Relaxed structures: Pmc21 InGaN2(010) [wurtzite (10-10)] on Cmcm Ta3N5(110)

3 cells of InGaN2(010) on 1 of Ta3N5(110), with [001] along [1-10]; the film is strained by +2.5% and +0.4% in the plane and −1.1% along its normal. The learned potential PET-MAD placed the film on the substrate, for up to three pairs of terminations. DFT then relaxed up to 6 Å on each side of the interface, with the rest of the substrate held and the rest of the film rigid, and the same atoms of each slab alone.

The interface (24 Ga, 24 In, 118 N and 42 Ta atoms), relaxed in r2SCAN+rVV10:
208
Lattice="5.4743 0 0 0 10.272 0 0 0 60.48" pbc="T T F"
N 0.017 5.902 7
N 0.022 9.509 7.002
N 0.725 2.568 7.304
Ta 0.86 7.705 7.536
Ta 1.366 0.642 7.721
Ta 1.364 4.5 7.721
N 2.422 6.398 7.843
N 2.427 9.009 7.839
N 3.302 1.212 8.203
N 3.303 3.927 8.198
Ta 4.069 5.758 8.479
Ta 4.071 9.65 8.481
Ta 4.644 2.568 8.756
N 5.16 7.705 9.027
N 0.367 0.751 9.289
N 0.366 4.384 9.288
N 3.914 5.898 10.594
N 3.913 9.512 10.594
N 4.569 2.568 10.85
Ta 4.955 7.702 11.053
Ta 0.092 0.607 11.281
Ta 0.092 4.526 11.281
N 0.919 6.36 11.634
N 0.922 9.046 11.635
N 1.83 1.224 11.901
N 1.83 3.912 11.901
Ta 2.659 5.753 12.215
Ta 2.659 9.655 12.215
Ta 3.265 2.568 12.445
N 3.649 7.704 12.59
N 4.333 0.757 12.848
N 4.333 4.379 12.848
N 2.53 5.893 14.237
N 2.53 9.515 14.237
N 3.214 2.568 14.496
Ta 3.597 7.704 14.641
Ta 4.203 0.617 14.87
Ta 4.203 4.519 14.87
N 5.033 6.36 15.184
N 5.033 9.048 15.184
N 0.459 1.224 15.525
N 0.459 3.912 15.525
Ta 1.289 5.753 15.839
Ta 1.289 9.655 15.839
Ta 1.895 2.568 16.068
N 2.278 7.704 16.213
N 2.962 0.757 16.472
N 2.962 4.379 16.472
N 1.159 5.893 17.861
N 1.159 9.515 17.861
N 1.843 2.568 18.119
Ta 2.226 7.704 18.264
Ta 2.832 0.617 18.494
Ta 2.832 4.519 18.494
N 3.662 6.36 18.808
N 3.662 9.048 18.808
N 4.563 1.224 19.148
N 4.563 3.912 19.148
Ta 5.392 5.753 19.462
Ta 5.392 9.655 19.462
Ta 0.524 2.568 19.691
N 0.907 7.704 19.836
N 1.591 0.757 20.095
N 1.591 4.379 20.095
N 5.263 5.893 21.484
N 5.263 9.515 21.484
N 0.472 2.568 21.743
Ta 0.856 7.704 21.888
Ta 1.462 0.617 22.117
Ta 1.462 4.519 22.117
N 2.291 6.36 22.431
N 2.291 9.048 22.431
N 3.192 1.224 22.772
N 3.192 3.912 22.772
Ta 4.021 5.753 23.086
Ta 4.021 9.655 23.086
Ta 4.627 2.568 23.315
N 5.011 7.704 23.46
N 0.221 0.757 23.719
N 0.221 4.379 23.719
N 3.892 5.893 25.107
N 3.892 9.515 25.107
N 4.576 2.568 25.366
Ta 4.959 7.704 25.511
Ta 0.091 0.617 25.74
Ta 0.091 4.519 25.74
N 0.919 6.361 26.066
N 0.919 9.047 26.066
N 1.818 1.22 26.39
N 1.818 3.916 26.39
Ta 2.653 5.755 26.714
Ta 2.653 9.653 26.714
Ta 3.246 2.568 26.919
N 3.635 7.704 27.09
N 4.32 0.753 27.33
N 4.32 4.383 27.33
N 2.531 5.856 28.75
N 2.531 9.552 28.75
N 3.19 2.568 28.956
Ta 3.555 7.704 29.158
Ta 4.17 0.631 29.35
Ta 4.17 4.505 29.35
N 4.959 6.364 29.908
N 4.96 9.044 29.906
N 0.465 1.183 29.969
N 0.466 3.953 29.969
Ta 1.293 5.815 30.393
Ta 1.293 9.594 30.393
Ta 1.776 2.568 30.481
N 2.195 7.704 30.572
N 3.015 0.832 30.979
N 3.015 4.304 30.979
In 3.576 5.904 32.477
N 1.329 5.956 32.496
N 1.329 9.453 32.496
In 3.575 9.505 32.478
N 1.445 2.568 32.579
In 3.662 2.568 32.669
Ga 0.808 7.704 33.317
Ga 0.882 0.867 33.438
Ga 0.882 4.27 33.438
N 4.31 7.704 33.395
N 4.431 0.842 33.619
N 4.431 4.294 33.619
N 1.604 7.705 35.122
N 1.661 0.848 35.229
N 1.661 4.289 35.229
Ga 3.563 7.704 35.234
Ga 3.604 0.841 35.357
Ga 3.604 4.295 35.356
In 0.868 2.569 36.234
N 4.165 2.568 36.192
In 0.857 6.012 36.219
N 4.147 6.03 36.161
In 0.857 9.398 36.219
N 4.147 9.378 36.161
N 1.405 2.571 38.327
In 3.588 2.567 38.255
N 1.405 5.995 38.327
In 3.588 5.991 38.255
N 1.405 9.419 38.327
In 3.588 9.415 38.255
Ga 0.847 0.856 39.203
Ga 0.847 4.28 39.203
Ga 0.847 7.704 39.203
N 4.367 0.854 39.285
N 4.367 4.278 39.285
N 4.367 7.702 39.285
N 1.629 0.856 40.983
N 1.629 4.28 40.983
N 1.629 7.704 40.983
Ga 3.583 0.856 41.064
Ga 3.583 4.28 41.064
Ga 3.583 7.704 41.064
N 4.141 2.572 41.941
N 4.141 5.996 41.941
N 4.141 9.42 41.941
In 0.85 2.569 42.014
In 0.85 5.993 42.014
In 0.85 9.417 42.014
In 3.588 2.567 44.036
In 3.588 5.991 44.036
In 3.588 9.415 44.036
N 1.405 2.571 44.109
N 1.405 5.995 44.109
N 1.405 9.419 44.109
Ga 0.847 0.856 44.985
Ga 0.847 4.28 44.985
Ga 0.847 7.704 44.985
N 4.367 0.854 45.066
N 4.367 4.278 45.066
N 4.367 7.702 45.066
N 1.629 0.856 46.765
Ga 3.583 0.856 46.846
N 1.629 4.28 46.765
Ga 3.583 4.28 46.846
N 1.629 7.704 46.765
Ga 3.583 7.704 46.846
N 4.141 2.572 47.723
N 4.141 5.996 47.723
N 4.141 9.42 47.723
In 0.85 2.569 47.796
In 0.85 5.993 47.796
In 0.85 9.417 47.796
In 3.606 2.567 49.828
In 3.606 5.991 49.828
In 3.606 9.415 49.828
N 1.421 2.568 49.887
N 1.421 5.992 49.887
N 1.421 9.416 49.887
Ga 0.837 0.857 50.701
Ga 0.837 4.281 50.701
Ga 0.837 7.705 50.701
N 4.37 0.856 50.847
N 4.37 4.28 50.847
N 4.37 7.704 50.847
N 1.632 0.855 52.534
N 1.632 4.279 52.534
N 1.632 7.703 52.534
Ga 3.586 0.856 52.706
Ga 3.586 4.28 52.706
Ga 3.586 7.704 52.706
In 0.662 2.567 53.297
In 0.662 5.991 53.297
In 0.662 9.415 53.297
N 4.098 2.568 53.495
N 4.098 5.992 53.495
N 4.098 9.416 53.495

The strained slab of Pmc21 InGaN2(010) [wurtzite (10-10)] alone (24 Ga, 24 In and 48 N atoms), relaxed in r2SCAN+rVV10:
96
Lattice="5.4743 0 0 0 10.272 0 0 0 34.56" pbc="T T F"
N 1.363 2.57 6.829
N 1.363 5.994 6.829
N 1.363 9.418 6.829
In 3.412 2.57 6.981
In 3.412 5.994 6.98
In 3.412 9.418 6.981
Ga 0.846 0.858 7.598
Ga 0.847 4.282 7.598
Ga 0.847 7.706 7.598
N 4.366 0.858 7.769
N 4.366 4.282 7.769
N 4.366 7.706 7.769
N 1.623 0.858 9.462
N 1.623 4.282 9.462
N 1.623 7.706 9.462
Ga 3.564 0.858 9.592
Ga 3.564 4.282 9.591
Ga 3.564 7.706 9.591
N 4.149 2.57 10.418
N 4.149 5.994 10.418
N 4.149 9.418 10.418
In 0.86 2.571 10.472
In 0.86 5.995 10.472
In 0.86 9.418 10.472
In 3.58 2.57 12.51
In 3.58 5.994 12.51
In 3.58 9.418 12.51
N 1.398 2.574 12.582
N 1.398 5.997 12.582
N 1.398 9.421 12.582
Ga 0.839 0.859 13.458
N 4.36 0.857 13.54
Ga 0.839 4.283 13.458
N 4.36 4.281 13.54
Ga 0.839 7.707 13.458
N 4.36 7.705 13.54
N 1.621 0.859 15.239
N 1.621 4.283 15.239
N 1.621 7.707 15.239
Ga 3.575 0.859 15.32
Ga 3.575 4.283 15.32
Ga 3.575 7.707 15.32
N 4.134 2.574 16.196
N 4.134 5.998 16.196
N 4.134 9.422 16.196
In 0.843 2.572 16.27
In 0.843 5.996 16.27
In 0.843 9.42 16.27
In 3.58 2.57 18.292
In 3.58 5.994 18.292
In 3.58 9.418 18.292
N 1.398 2.574 18.364
N 1.398 5.997 18.364
N 1.398 9.421 18.364
Ga 0.839 0.859 19.24
Ga 0.839 4.283 19.24
Ga 0.839 7.707 19.24
N 4.36 0.857 19.322
N 4.36 4.281 19.322
N 4.36 7.705 19.322
N 1.621 0.859 21.021
N 1.621 4.283 21.021
N 1.621 7.707 21.021
Ga 3.575 0.859 21.102
Ga 3.575 4.283 21.102
Ga 3.575 7.707 21.102
N 4.134 2.574 21.978
N 4.134 5.998 21.978
N 4.134 9.422 21.978
In 0.843 2.572 22.052
In 0.843 5.996 22.052
In 0.843 9.42 22.052
N 1.414 2.571 24.143
In 3.599 2.57 24.083
N 1.414 5.995 24.143
In 3.599 5.994 24.083
N 1.414 9.419 24.143
In 3.599 9.418 24.083
Ga 0.83 0.859 24.956
Ga 0.83 4.283 24.956
Ga 0.83 7.707 24.956
N 4.363 0.859 25.102
N 4.363 4.283 25.102
N 4.363 7.707 25.102
N 1.625 0.858 26.789
N 1.625 4.282 26.789
N 1.625 7.706 26.789
Ga 3.579 0.859 26.961
Ga 3.579 4.282 26.961
Ga 3.579 7.707 26.961
In 0.655 2.57 27.553
In 0.655 5.994 27.553
In 0.655 9.418 27.553
N 4.091 2.571 27.75
N 4.091 5.995 27.75
N 4.091 9.419 27.75

The interface (24 Ga, 24 In, 118 N and 42 Ta atoms), relaxed in r2SCAN+rVV10:
208
Lattice="5.4743 0 0 0 10.272 0 0 0 60.48" pbc="T T F"
N 0.017 5.902 6.931
N 0.022 9.509 6.933
N 0.725 2.568 7.235
Ta 0.86 7.705 7.467
Ta 1.366 0.642 7.652
Ta 1.364 4.5 7.652
N 2.422 6.398 7.774
N 2.427 9.009 7.77
N 3.302 1.212 8.134
N 3.303 3.927 8.13
Ta 4.069 5.758 8.411
Ta 4.071 9.65 8.412
Ta 4.644 2.568 8.687
N 5.16 7.705 8.959
N 0.367 0.751 9.221
N 0.366 4.384 9.22
N 3.914 5.898 10.525
N 3.913 9.512 10.525
N 4.569 2.568 10.781
Ta 4.955 7.702 10.985
Ta 0.092 0.607 11.213
Ta 0.092 4.526 11.213
N 0.919 6.36 11.566
N 0.922 9.046 11.566
N 1.83 1.224 11.833
N 1.83 3.912 11.833
Ta 2.659 5.753 12.147
Ta 2.659 9.655 12.147
Ta 3.265 2.568 12.376
N 3.649 7.704 12.521
N 4.333 0.757 12.78
N 4.333 4.379 12.78
N 2.53 5.893 14.169
N 2.53 9.515 14.169
N 3.214 2.568 14.427
Ta 3.597 7.704 14.572
Ta 4.203 0.617 14.802
Ta 4.203 4.519 14.802
N 5.033 6.36 15.115
N 5.033 9.048 15.115
N 0.459 1.224 15.456
N 0.459 3.912 15.456
Ta 1.289 5.753 15.77
Ta 1.289 9.655 15.77
Ta 1.895 2.568 15.999
N 2.278 7.704 16.144
N 2.962 0.757 16.403
N 2.962 4.379 16.403
N 1.159 5.893 17.792
N 1.159 9.515 17.792
N 1.843 2.568 18.051
Ta 2.226 7.704 18.196
Ta 2.832 0.617 18.425
Ta 2.832 4.519 18.425
N 3.662 6.36 18.739
N 3.662 9.048 18.739
N 4.563 1.224 19.08
N 4.563 3.912 19.08
Ta 5.392 5.753 19.393
Ta 5.392 9.655 19.393
Ta 0.524 2.568 19.623
N 0.907 7.704 19.768
N 1.591 0.757 20.026
N 1.591 4.379 20.026
N 5.263 5.893 21.415
N 5.263 9.515 21.415
N 0.472 2.568 21.674
Ta 0.856 7.704 21.819
Ta 1.462 0.617 22.048
Ta 1.462 4.519 22.048
N 2.291 6.36 22.362
N 2.291 9.048 22.362
N 3.192 1.224 22.703
N 3.192 3.912 22.703
Ta 4.021 5.753 23.017
Ta 4.021 9.655 23.017
Ta 4.627 2.568 23.246
N 5.011 7.704 23.391
N 0.221 0.757 23.65
N 0.221 4.379 23.65
N 3.892 5.893 25.039
N 3.892 9.515 25.039
N 4.576 2.568 25.297
Ta 4.959 7.704 25.443
Ta 0.091 0.617 25.672
Ta 0.091 4.519 25.672
N 0.921 6.359 25.979
N 0.921 9.049 25.979
N 1.817 1.218 26.31
N 1.817 3.918 26.311
Ta 2.663 5.774 26.631
Ta 2.663 9.634 26.631
Ta 3.241 2.568 26.82
N 3.676 7.704 27.065
N 4.3 0.736 27.262
N 4.3 4.4 27.262
N 2.5 5.882 28.649
N 2.5 9.526 28.65
N 3.162 2.568 28.865
Ta 3.482 7.704 29.207
Ta 4.029 0.651 29.287
Ta 4.029 4.485 29.287
N 0.349 1.196 29.772
N 0.349 3.94 29.772
N 4.743 6.293 30.188
N 4.743 9.116 30.188
Ta 1.719 2.568 30.346
Ta 1.298 5.717 30.286
Ta 1.298 9.692 30.286
N 1.998 7.704 30.425
N 2.726 0.812 30.816
N 2.726 4.324 30.816
Ga 4.649 6.028 32.244
Ga 4.649 9.38 32.244
N 1.146 2.568 32.39
N 1.081 5.934 32.363
N 1.081 9.474 32.362
Ga 4.776 2.568 32.646
N 4.057 7.704 33.107
N 4.155 0.833 33.231
N 4.155 4.303 33.231
In 1.9 7.704 33.158
In 2.004 0.845 33.283
In 2.004 4.291 33.283
In 4.703 7.704 35.223
In 4.752 0.828 35.333
In 4.752 4.308 35.333
N 1.41 7.704 35.315
N 1.443 0.856 35.389
N 1.443 4.28 35.389
Ga 2 2.568 36.236
Ga 1.98 6.009 36.218
Ga 1.98 9.399 36.218
N 3.955 2.568 36.302
N 3.937 6.019 36.303
N 3.937 9.39 36.303
N 1.205 2.567 38.003
N 1.205 5.991 38.003
N 1.205 9.415 38.003
Ga 4.725 2.567 38.084
Ga 4.725 5.991 38.084
Ga 4.725 9.415 38.084
In 1.983 0.856 39.034
N 4.166 0.859 38.961
In 1.983 4.28 39.034
N 4.166 4.283 38.961
In 1.983 7.704 39.034
N 4.166 7.707 38.961
N 1.428 0.858 41.128
In 4.72 0.854 41.056
N 1.428 4.282 41.128
In 4.72 4.278 41.056
N 1.428 7.706 41.128
In 4.72 7.702 41.056
Ga 1.987 2.567 42.005
Ga 1.987 5.991 42.005
Ga 1.987 9.415 42.005
N 3.94 2.565 42.086
N 3.94 5.989 42.086
N 3.94 9.413 42.086
N 1.205 2.567 43.785
N 1.205 5.991 43.785
N 1.205 9.415 43.785
Ga 4.725 2.567 43.866
Ga 4.725 5.991 43.866
Ga 4.725 9.415 43.866
N 4.166 0.859 44.743
N 4.166 4.283 44.743
N 4.166 7.707 44.743
In 1.983 0.856 44.816
In 1.983 4.28 44.816
In 1.983 7.704 44.816
In 4.72 0.854 46.838
In 4.72 4.278 46.838
In 4.72 7.702 46.838
N 1.428 0.858 46.91
N 1.428 4.282 46.91
N 1.428 7.706 46.91
Ga 1.987 2.567 47.787
Ga 1.987 5.991 47.787
Ga 1.987 9.415 47.787
N 3.94 2.565 47.868
N 3.94 5.989 47.868
N 3.94 9.413 47.868
N 1.197 2.566 49.57
N 1.197 5.99 49.57
N 1.197 9.414 49.57
Ga 4.711 2.566 49.661
Ga 4.711 5.99 49.661
Ga 4.711 9.414 49.661
In 2.004 0.854 50.547
N 4.174 0.854 50.522
In 2.004 4.278 50.547
N 4.174 4.278 50.522
In 2.004 7.702 50.547
N 4.174 7.702 50.522
N 1.369 0.854 52.707
In 4.683 0.853 52.691
N 1.369 4.278 52.707
In 4.683 4.277 52.691
N 1.369 7.702 52.707
In 4.683 7.701 52.691
Ga 2.128 2.565 53.246
Ga 2.128 5.989 53.246
Ga 2.128 9.413 53.246
N 3.906 2.565 53.566
N 3.906 5.989 53.566
N 3.906 9.413 53.566

The strained slab of Pmc21 InGaN2(010) [wurtzite (10-10)] alone (24 Ga, 24 In and 48 N atoms), relaxed in r2SCAN+rVV10:
96
Lattice="5.4743 0 0 0 10.272 0 0 0 34.56" pbc="T T F"
N 1.17 2.568 6.641
N 1.17 5.992 6.641
N 1.17 9.416 6.641
Ga 4.87 2.568 6.977
Ga 4.87 5.992 6.977
Ga 4.87 9.416 6.977
In 1.949 0.856 7.516
N 4.106 0.856 7.517
In 1.949 4.28 7.516
N 4.105 4.28 7.517
In 1.949 7.704 7.516
N 4.106 7.704 7.517
N 1.42 0.856 9.694
In 4.729 0.856 9.67
N 1.42 4.28 9.694
In 4.729 4.28 9.67
N 1.42 7.704 9.694
In 4.729 7.704 9.67
Ga 1.96 2.568 10.552
N 3.921 2.568 10.647
Ga 1.96 5.992 10.552
N 3.921 5.992 10.647
Ga 1.96 9.416 10.552
N 3.921 9.416 10.647
N 1.19 2.567 12.347
N 1.19 5.991 12.347
N 1.19 9.415 12.347
Ga 4.711 2.567 12.428
Ga 4.711 5.991 12.428
Ga 4.711 9.415 12.428
N 4.152 0.859 13.304
N 4.152 4.283 13.304
N 4.152 7.707 13.304
In 1.968 0.856 13.378
In 1.968 4.28 13.378
In 1.968 7.704 13.378
In 4.705 0.854 15.4
In 4.705 4.278 15.4
In 4.705 7.702 15.4
N 1.414 0.858 15.472
N 1.414 4.282 15.472
N 1.414 7.706 15.472
Ga 1.972 2.567 16.349
Ga 1.972 5.991 16.349
Ga 1.972 9.415 16.349
N 3.926 2.565 16.43
N 3.926 5.989 16.43
N 3.926 9.413 16.43
N 1.19 2.567 18.129
N 1.19 5.991 18.129
N 1.19 9.415 18.129
Ga 4.711 2.567 18.21
Ga 4.711 5.991 18.21
Ga 4.711 9.415 18.21
N 4.152 0.859 19.086
N 4.152 4.283 19.086
N 4.152 7.707 19.086
In 1.968 0.856 19.16
In 1.968 4.28 19.16
In 1.968 7.704 19.16
In 4.705 0.854 21.182
In 4.705 4.278 21.182
In 4.705 7.702 21.182
N 1.414 0.858 21.254
N 1.414 4.282 21.254
N 1.414 7.706 21.254
Ga 1.972 2.567 22.131
Ga 1.972 5.991 22.131
Ga 1.972 9.415 22.131
N 3.926 2.565 22.212
N 3.926 5.989 22.212
N 3.926 9.413 22.212
N 1.182 2.566 23.914
N 1.182 5.99 23.914
N 1.182 9.414 23.914
Ga 4.696 2.566 24.005
Ga 4.696 5.99 24.005
Ga 4.696 9.414 24.005
In 1.99 0.854 24.891
N 4.159 0.854 24.866
In 1.99 4.278 24.891
N 4.159 4.278 24.866
In 1.99 7.702 24.891
N 4.159 7.702 24.866
In 4.668 0.853 27.035
In 4.668 4.277 27.035
In 4.668 7.701 27.035
N 1.354 0.854 27.051
N 1.354 4.278 27.051
N 1.354 7.702 27.051
Ga 2.114 2.565 27.59
Ga 2.114 5.989 27.59
Ga 2.114 9.413 27.59
N 3.891 2.565 27.91
N 3.891 5.989 27.91
N 3.891 9.413 27.91
